Relaxed surfaces of Ag3InGa2Se6 (I-4)

Miller indices refer to the conventional cell with roughly a = 6.1 Å, c = 34.6 Å. A slab's termination, or an adsorbate's site, needn't be the most stable one. Unless it was free, the lattice is the bulk crystal's, which may come from another functional.

A (103) slab (12 Ag, 8 Ga, 4 In and 24 Se atoms), relaxed in r2SCAN+rVV10 with the first 18 atoms held:
48
Lattice="5.9854 0 0 -2.9927 18.9616 0 0 0 24.2269" pbc="T T F"
Se 1.395 1.25 10.481
Se 1.31 13.767 10.515
Se 4.359 7.649 10.559
In 2.993 5.577 11.215
Ga 0 11.877 11.204
In 2.993 18.176 11.193
Se 1.502 10.077 11.724
Se -1.434 16.195 11.679
Se 4.583 3.634 11.755
Ag 2.993 1.687 12.522
Ag 2.993 14.235 12.472
Ag 0 8.101 12.572
Se -1.31 12.345 13.161
Se 1.627 6.173 13.306
Se 1.598 18.705 13.283
Ag 2.993 10.459 13.84
Ag 0 16.698 13.796
Ag 0 4.221 13.884
Se 5.09 2.523 7.628
Se -0.929 15.077 7.586
Se 2.147 8.891 7.663
Ag 3.117 16.489 8.122
Ag 3.128 3.909 8.166
Ag 0.195 10.301 8.157
Ag 3.323 1.111 8.81
Ag 0.33 7.548 8.899
Ag 3.265 13.737 8.856
Se 1.276 5.076 9.312
Se 1.269 17.623 9.297
Se -1.598 11.403 9.441
Ga -0.085 15.623 9.732
Ga -0.067 3.081 9.78
Ga 2.923 9.476 9.825
Se 1.315 2.053 14.534
Se 1.353 14.591 14.517
Se 4.418 8.435 14.674
Ga 0.011 0.082 15.245
Ga 0.017 12.63 15.187
Ga 3.009 6.497 15.28
In 3.468 15.081 15.831
In 3.428 2.497 15.868
Ga 0.431 8.787 15.851
Se 4.503 4.789 16.031
Se 1.469 10.888 15.964
Se -1.43 17.364 15.954
Se 1.5 7.093 17.013
Se -1.413 13.159 16.99
Se 4.597 0.632 17.068

A (110) slab (18 Ag, 12 Ga, 6 In and 36 Se atoms), relaxed in r2SCAN+rVV10 with the first 24 atoms held:
72
Lattice="8.4646 0 0 -4.2323 16.7013 0 0 0 25.2471" pbc="T T F"
Se 6.22 1.339 11.435
Se 2.111 6.999 11.432
Se -2.164 12.672 11.434
Ag 0 0 11.57
Ga 4.232 0 11.57
In 0 5.544 11.57
Ag 4.232 5.474 11.57
Ag 0 11.228 11.57
In 4.232 11.158 11.57
Se 2.244 1.339 11.706
Se 6.353 6.999 11.709
Se 2.164 12.672 11.707
Se 0.136 4.029 13.639
Se 0.136 15.363 13.558
Ga 2.116 2.685 13.687
Ag 6.348 2.678 13.687
Se 4.096 4.029 13.734
Ga -2.116 8.351 13.687
Ag 2.116 8.351 13.687
Se -0.138 9.702 13.692
Se 4.37 9.702 13.682
Ag -2.116 14.024 13.687
Ga 2.116 14.017 13.687
Se 4.097 15.363 13.815
Se 1.897 1.336 6.733
Se 6.296 7.069 6.71
Se 2.067 12.737 6.723
Se 6.454 1.438 7.393
Se 2.084 7.099 7.401
Se -2.099 12.782 7.404
Ga 0.113 0.441 7.864
Ag 4.011 0.443 7.853
Ag -0.246 5.933 7.922
In 4.368 6.002 7.854
In 0.16 11.648 7.882
Ag 4.027 11.638 7.914
Ag 2.037 2.283 9.172
Ag 6.327 7.94 9.178
Ag 2.078 13.622 9.181
Ga 6.281 2.699 9.424
Se 4.213 3.952 9.391
Ga 2.063 8.368 9.423
Ga -2.16 14.039 9.429
Se 4.236 15.296 9.353
Se -0.108 3.937 9.538
Se 0.003 9.63 9.455
Se 4.145 9.604 9.496
Se -0.083 15.269 9.631
Se 2.014 1.267 15.629
Se 6.4 6.895 15.608
Se 2.128 12.542 15.595
Ga 8.394 0.042 15.814
In 4.174 5.575 15.841
In -0.089 11.21 15.824
Se 6.314 1.285 15.938
Se 1.96 6.933 15.94
Se -2.293 12.576 15.919
Ag -0.066 5.065 16.1
Ag 4.126 10.745 16.144
Ag -0.112 16.304 16.083
Ag 1.913 14.447 17.348
Ga 6.471 3.138 17.421
Ag 1.962 3.173 17.403
Ga 2.167 8.775 17.425
Ag 6.16 8.796 17.371
Ga -2.057 14.438 17.371
Se 4.325 15.507 17.858
Se 4.377 4.137 17.986
Se 0.097 9.81 17.993
Se -0.187 4.066 18.489
Se 4.01 9.648 18.484
Se -0.232 15.278 18.478

A (105) slab (18 Ag, 12 Ga, 6 In and 36 Se atoms), relaxed in r2SCAN+rVV10 with the first 27 atoms held:
72
Lattice="5.9854 0 0 -2.9927 22.4241 0 0 0 27.5261" pbc="T T F"
Ag 2.993 2.08 11.41
Se 4.59 4.151 11.384
Se 1.434 22.342 11.658
Ga 0 20.43 11.778
Se 1.31 18.432 11.991
Ga 0 16.433 12.216
Se 1.502 14.562 12.298
Ag 0 12.442 12.658
Se 1.627 10.395 12.917
Ag 0 8.362 13.021
Se 1.402 6.16 13.193
Ga 0 4.223 13.33
Se 1.395 2.28 13.473
In 0 0.135 13.686
Se -1.434 20.519 13.693
Ag 2.993 18.427 14.003
Se -1.31 16.428 14.227
Ag 2.993 14.436 14.445
Se -1.502 12.316 14.805
Ga 2.993 10.44 14.882
Se 4.359 8.482 15.053
In 2.993 6.313 15.203
Se 4.583 4.298 15.271
Ag 2.993 2.225 15.559
Se 4.59 0.157 15.842
Ag 0 20.51 15.868
Se 1.434 18.348 16.116
Se 1.234 22.361 7.232
Se 4.181 3.904 7.319
Se 1.539 18.509 7.374
Ga 3.261 1.922 8.057
Se 1.955 14.342 8.164
Ga 0.454 20.317 8.215
Se 1.443 6.229 8.684
Se 1.436 10.062 8.671
Ag 0.531 16.45 8.654
Ag 0.452 12.527 9.074
In -0.029 4.158 9.16
Se 1.326 1.901 9.368
Ag 2.769 22.113 9.357
Ga 0.342 8.161 9.463
Ag 2.658 18.254 9.708
Se -1.335 20.293 9.763
Ga 2.918 14.478 10.28
Se -1.505 16.367 10.32
Se -1.607 12.522 10.596
In 3.014 10.384 10.717
Ag 2.766 6.039 10.934
Se 4.456 8.164 10.858
Ga -0.042 16.454 16.278
Se 1.268 14.43 16.419
Se 1.464 10.5 16.762
Ga -0.076 12.423 16.806
Se 1.557 6.482 17.381
Ag -0.361 8.618 17.401
Se 1.244 2.318 17.546
Ag -0.253 4.542 17.683
Ga 0.028 0.205 17.812
Se -1.593 20.701 17.939
Ag 3.163 13.855 17.99
Se -1.551 16.421 18.173
In 2.89 18.534 18.282
Ag 3.47 10.515 18.415
In 3.361 2.452 18.921
Ga 3.37 6.61 18.889
Se -0.958 12.498 18.974
Ag 0.417 20.511 19.543
Ag 0.107 17.555 19.622
Se 4.438 8.432 19.704
Se 4.664 0.459 19.783
Se 4.288 4.627 19.866
Se 1.97 18.786 20.655

A (106) slab (36 Ag, 24 Ga, 12 In and 72 Se atoms), relaxed in r2SCAN+rVV10 with the first 48 atoms held:
144
Lattice="5.9854 0 0 0 49.0453 0 0 0 24.9529" pbc="T T F"
Se 1.559 1.744 11.276
Se 1.395 5.931 11.437
Se 1.502 18.269 11.384
Se 1.31 22.151 11.43
Ga 0 24.16 11.4
Ag 0 28.25 11.404
Se 1.591 34.492 11.374
Se 1.683 46.666 11.437
Ag 0 48.678 11.395
In 0 3.775 11.455
Ga 0 7.879 11.472
Se 1.402 9.821 11.512
Ag 0 12.029 11.541
Ag 0 16.125 11.55
Ga 0 20.14 11.472
Se 1.434 26.076 11.454
Ag 0 32.401 11.472
In 0 36.504 11.489
Se 1.366 38.678 11.537
Ga 0 40.643 11.545
Ag 0 44.663 11.472
Se 1.627 14.063 11.622
Se 1.598 30.316 11.566
Se 1.491 42.519 11.638
Se 4.552 24.075 13.315
Ag 2.993 1.536 13.442
Se 4.583 7.778 13.412
Ag 2.993 21.964 13.433
Se 4.494 40.601 13.422
Ga 2.993 46.491 13.438
Ag 2.993 5.687 13.51
In 2.993 9.79 13.528
Ag 2.993 17.949 13.51
Se 4.676 19.952 13.475
In 2.993 26.107 13.493
Se 4.388 28.263 13.476
Ga 2.993 30.21 13.51
Se 4.395 32.152 13.55
Ga 2.993 42.471 13.51
Se 4.302 44.483 13.468
Se 4.426 48.407 13.492
Se 4.59 3.602 13.604
Se 4.359 11.964 13.575
Ga 2.993 13.929 13.583
Ag 2.993 34.361 13.579
Ag 2.993 38.456 13.588
Se 4.484 15.805 13.676
Se 4.619 36.394 13.66
Se 1.591 6.078 6.687
Se 1.517 22.613 6.834
Se 1.625 38.789 6.768
Se 1.252 26.443 7.048
Se 1.86 1.925 7.134
Se 1.368 10.266 7.075
Se 1.959 18.415 7.243
Se 1.875 34.662 7.21
Se 1.364 42.971 7.152
Se 1.421 30.28 7.307
Se 1.401 14.095 7.383
Se 1.578 46.744 7.507
Ag 0.459 4.002 7.823
In 0.47 7.949 7.829
Ga 0.441 24.336 7.844
Ag 0.513 20.45 7.931
Ag 0.48 32.676 7.906
Ag 0.459 36.728 7.898
In 0.478 40.654 7.893
Ag 0.406 0.039 7.978
Ga 0.325 12.134 8.045
Ag 0.452 16.533 7.988
Ga 0.288 28.366 8.018
Ga 0.369 44.852 8.148
Ag 2.557 5.796 9.065
Ag 2.646 22.177 9.133
Ga 2.891 1.874 9.215
Ag 2.82 9.82 9.242
Ag 2.797 26.099 9.16
Ag 2.536 38.592 9.177
Se 4.359 28.294 9.331
Ga 2.909 34.64 9.293
Ag 2.824 42.601 9.323
Se 4.367 3.821 9.41
Se 4.418 12.005 9.397
In 3.004 14.246 9.429
Ga 2.92 18.359 9.364
Se 4.638 24.199 9.391
In 2.979 30.558 9.383
Se 4.386 32.672 9.411
Se 4.374 44.814 9.38
Ga 3.021 46.888 9.432
Se 4.288 48.887 9.404
Se 4.546 7.829 9.526
Se 4.376 16.383 9.502
Se 4.356 36.607 9.467
Se 4.473 20.244 9.585
Se 4.56 40.61 9.592
Se 1.264 21.855 15.436
Se 1.575 46.367 15.393
Se 1.374 1.505 15.504
Se 1.236 5.565 15.49
Se 1.482 13.835 15.476
Se 1.314 17.754 15.499
Ga 0.014 19.732 15.495
Se 1.565 30.069 15.46
Se 1.682 42.404 15.532
Ga 0.006 3.432 15.572
Se 1.336 34.274 15.6
Ga 0.005 36.223 15.636
Se 1.335 38.303 15.646
Se 1.562 9.753 15.71
Ga 5.907 15.722 15.687
Ag 5.753 24.061 15.703
Se 1.576 26.045 15.671
In 5.854 32.069 15.747
Ag 5.788 40.524 15.748
Ag 5.691 44.471 15.733
In 5.872 48.365 15.701
Ag 5.75 7.779 15.831
Ag 5.654 28.179 15.82
Ag 5.664 11.877 15.909
In 3.373 21.893 16.817
In 3.351 5.563 16.872
Ga 3.314 38.242 16.882
Ag 3.404 17.505 16.952
Ag 3.393 1.178 17.057
Ag 3.511 13.626 17.114
Ag 3.39 33.96 17.109
Ga 3.489 42.279 17.055
Ag 3.586 46.172 17.085
Ga 3.386 9.718 17.217
Ga 3.421 26.028 17.154
Ag 3.556 29.953 17.157
Se 4.652 19.82 17.476
Se 4.651 3.506 17.562
Se 4.532 36.362 17.553
Se 4.933 15.67 17.799
Se 4.344 23.971 17.926
Se 4.257 40.168 17.869
Se 4.285 7.653 18.004
Se 4.774 32.056 18.021
Se 4.766 48.302 17.96
Se 4.537 27.752 18.126
Se 4.617 43.981 18.051
Se 4.475 11.457 18.187

A (105) slab (18 Ag, 12 Ga, 6 In and 36 Se atoms), relaxed in r2SCAN+rVV10 with the first 26 atoms held:
72
Lattice="5.9854 0 0 -2.9927 22.4241 0 0 0 27.6018" pbc="T T F"
Ag 2.993 18.804 11.486
Se -1.591 16.602 11.658
Ga 2.993 14.665 11.795
Se -1.598 12.722 11.937
Se 4.552 8.537 12.158
In 2.993 10.577 12.151
Ag 2.993 6.445 12.467
Se 4.676 4.446 12.692
Ag 2.993 2.454 12.91
Se 4.484 0.334 13.27
Ga 0 20.882 13.347
Se 1.366 18.924 13.518
Se 1.591 14.74 13.736
In 0 16.755 13.668
Ag 0 12.668 14.024
Ag 0 8.528 14.333
Se 1.598 10.599 14.307
Se 1.434 6.366 14.581
Ga 0 4.453 14.701
Se 1.31 2.456 14.913
Ga 0 0.457 15.138
Se -1.491 21.01 15.221
Ag 2.993 18.89 15.581
Se -1.366 16.843 15.84
Ag 2.993 14.81 15.944
Se -1.591 12.608 16.116
Se -1.4 12.447 7.183
Se -1.647 16.656 7.186
Se -1.781 20.596 7.314
Se 4.862 8.35 8.013
Ga 3.303 18.593 8.011
In 3.46 14.406 8.154
Ag 3.46 10.479 8.513
Se 4.461 0.428 8.713
Se 4.593 4.201 8.755
Ag 3.392 6.565 9.03
In 0.01 20.769 9.148
Ag -0.203 16.352 9.374
Se 1.398 18.537 9.375
Ga 3.375 2.36 9.51
Ag -0.443 12.369 9.584
Se 1.554 14.435 9.854
Ga -0.101 8.491 10.095
Se 1.377 10.444 10.106
Se 1.296 6.486 10.472
Ga 0.037 4.492 10.672
Se 1.417 2.438 10.785
Ag 5.768 0.286 10.971
Se -1.354 20.844 11.371
Ga 2.94 10.693 16.302
Se 4.295 8.702 16.351
Se 4.565 4.508 16.659
In 2.87 6.534 16.782
Se 4.681 0.574 17.164
Ag 2.694 2.661 17.166
Ag -0.199 21.166 17.54
Se 1.342 18.937 17.651
Ga 0.027 16.866 17.818
Ag 0.13 8.088 17.987
Se 1.358 14.916 17.979
Se 1.444 10.634 18.21
In -0.131 12.73 18.285
Ag 0.585 4.454 18.359
Ga 0.502 0.588 18.688
Ga 3.323 18.983 18.883
Se 1.822 6.611 19.083
Se 1.639 2.361 19.526
Ag 3.401 14.733 19.545
Ag 3.089 11.786 19.653
Se -1.441 17.165 19.71
Se -1.718 20.979 19.692
Se -1.029 13.023 20.665

A (001) slab (12 Ag, 8 Ga, 4 In and 24 Se atoms), relaxed in r2SCAN+rVV10 with the first 20 atoms held:
48
Lattice="8.4646 0 0 0 8.4646 0 0 0 31.1714" pbc="T T F"
Ag 0 0 12.744
Ga 4.232 0 12.744
Ga 0 4.232 12.744
Ag 4.232 4.232 12.744
Se 4.097 1.988 14.082
Se 0.136 2.244 14.082
Se 8.329 6.22 14.082
Se 4.368 6.477 14.082
Ga 2.116 2.116 15.428
Ag 6.348 2.116 15.421
Ag 2.116 6.348 15.421
Ga 6.348 6.348 15.428
Se 2.068 0.136 16.773
Se 2.164 4.096 16.773
Se 6.301 4.369 16.773
Se 6.396 8.328 16.773
Ag 4.232 0 18.217
Ag 0 4.232 18.217
In 0 0 18.287
In 4.232 4.232 18.287
Ag 4.232 0 8.438
Se 4.378 2.473 8.425
Se 4.087 5.992 8.425
Se 8.221 2.372 8.589
Se 0.243 6.093 8.589
In 0 0 9.077
Ag 2.241 1.909 9.85
Ag 6.223 6.556 9.85
Ga 6.138 2.419 9.962
Ga 2.326 6.046 9.962
Se 6.237 0.335 11.355
Se 2.008 4.145 11.407
Se 6.456 4.319 11.407
Se 2.227 8.13 11.355
Se 4.229 2.131 19.721
Se 4.236 6.334 19.721
Se 8.265 2.043 19.886
Se 0.2 6.422 19.886
Ga 6.162 1.965 21.134
Ga 2.302 6.499 21.134
Ag 2.088 2.259 21.332
Ag 6.377 6.206 21.332
Se 5.438 0.027 22.536
Se 3.027 8.438 22.536
Se 6.629 3.855 22.593
Se 1.836 4.61 22.593
Ag 4.232 4.232 22.878
In 0 4.232 24.714

A (110) slab (30 Ag, 20 Ga, 10 In and 60 Se atoms), relaxed in r2SCAN+rVV10 with the first 48 atoms held:
120
Lattice="8.4646 0 0 -4.2323 16.7013 0 0 0 33.7118" pbc="T T F"
Se 0.136 4.029 13.639
Se 0.136 15.363 13.558
Ga 2.116 2.685 13.687
Ag 6.348 2.678 13.687
Se 4.096 4.029 13.734
Ga -2.116 8.351 13.687
Ag 2.116 8.351 13.687
Se -0.138 9.702 13.692
Se 4.37 9.702 13.682
Ag -2.116 14.024 13.687
Ga 2.116 14.017 13.687
Se 4.097 15.363 13.815
Se 1.988 1.339 15.667
Se 6.344 6.999 15.665
Se 2.068 12.672 15.666
Ga 0 0 15.803
Ag 4.232 0 15.803
Ag 0 5.474 15.803
In 4.232 5.544 15.803
In 0 11.158 15.803
Ag 4.232 11.228 15.803
Se 6.477 1.339 15.938
Se 2.121 6.999 15.941
Se -2.068 12.672 15.939
Se 4.368 15.363 17.791
Ag 2.116 2.678 17.919
Ga 6.348 2.685 17.919
Se 4.369 4.029 17.871
Ag -2.116 8.351 17.919
Ga 2.116 8.351 17.919
Se 0.138 9.702 17.914
Se 4.094 9.702 17.924
Ga -2.116 14.017 17.919
Ag 2.116 14.024 17.919
Se -0.136 4.029 17.967
Se -0.136 15.363 18.047
Se 6.22 1.339 19.899
Se 2.111 6.999 19.897
Se -2.164 12.672 19.899
Ag 0 0 20.035
Ga 4.232 0 20.035
In 0 5.544 20.035
Ag 4.232 5.474 20.035
Ag 0 11.228 20.035
In 4.232 11.158 20.035
Se 2.244 1.339 20.171
Se 6.353 6.999 20.173
Se 2.164 12.672 20.172
Se 1.905 1.294 6.665
Se 6.321 7.087 6.65
Se 2.079 12.754 6.666
Se 6.468 1.437 7.357
Se 2.096 7.119 7.361
Se -2.092 12.819 7.385
Ga 0.126 0.438 7.833
Ag 4.019 0.443 7.82
In 4.387 6.034 7.798
Ag -0.24 5.946 7.884
In 0.172 11.69 7.852
Ag 4.029 11.666 7.879
Ag 2.048 2.33 9.061
Ag 6.343 7.985 9.107
Ag 2.107 13.689 9.101
Se 4.23 3.969 9.32
Ga 6.295 2.709 9.378
Ga 2.078 8.386 9.384
Se 4.159 9.626 9.446
Se 0.02 9.657 9.412
Ga -2.151 14.061 9.419
Se 4.256 15.34 9.379
Se -0.093 3.951 9.493
Se -0.067 15.283 9.608
Se 6.22 1.377 11.404
Se 2.133 7.03 11.398
Se -2.137 12.692 11.418
Ag 4.251 5.439 11.512
In 0.029 5.539 11.544
In 4.262 11.149 11.543
Ag 0.041 11.217 11.54
Ag 0.032 0.065 11.608
Se 2.281 1.403 11.619
Se 6.365 7.023 11.637
Se 2.192 12.712 11.634
Ga 0.021 16.699 11.558
Ag 6.396 2.723 22.135
Se 0.171 15.41 22.107
Ga 2.15 2.69 22.163
Se 0.182 4.091 22.204
Se 4.114 4.068 22.239
Ga -2.087 8.334 22.172
Ag 2.151 8.362 22.168
Se -0.125 9.724 22.189
Se 4.406 9.732 22.228
Ag -2.071 14.038 22.167
Ga 2.141 14.003 22.17
Se 4.108 15.385 22.3
Se 2.038 1.28 24.115
Se 6.423 6.905 24.116
Se 2.147 12.551 24.095
Ga 8.412 0.063 24.298
In -0.075 11.227 24.322
Se 6.342 1.329 24.405
In 4.19 5.595 24.355
Se 1.985 6.969 24.441
Se -2.274 12.607 24.407
Ag -0.077 16.372 24.643
Ag -0.036 5.125 24.68
Ag 4.153 10.788 24.69
Ag 1.923 14.46 25.84
Ag 1.979 3.175 25.897
Ga 6.496 3.154 25.923
Ga 2.19 8.807 25.935
Ag 6.176 8.813 25.868
Ga -2.04 14.464 25.87
Se 4.339 15.533 26.345
Se 4.397 4.145 26.49
Se 0.115 9.836 26.496
Se -0.161 4.04 27.026
Se 4.036 9.653 27.01
Se -0.214 15.275 26.999
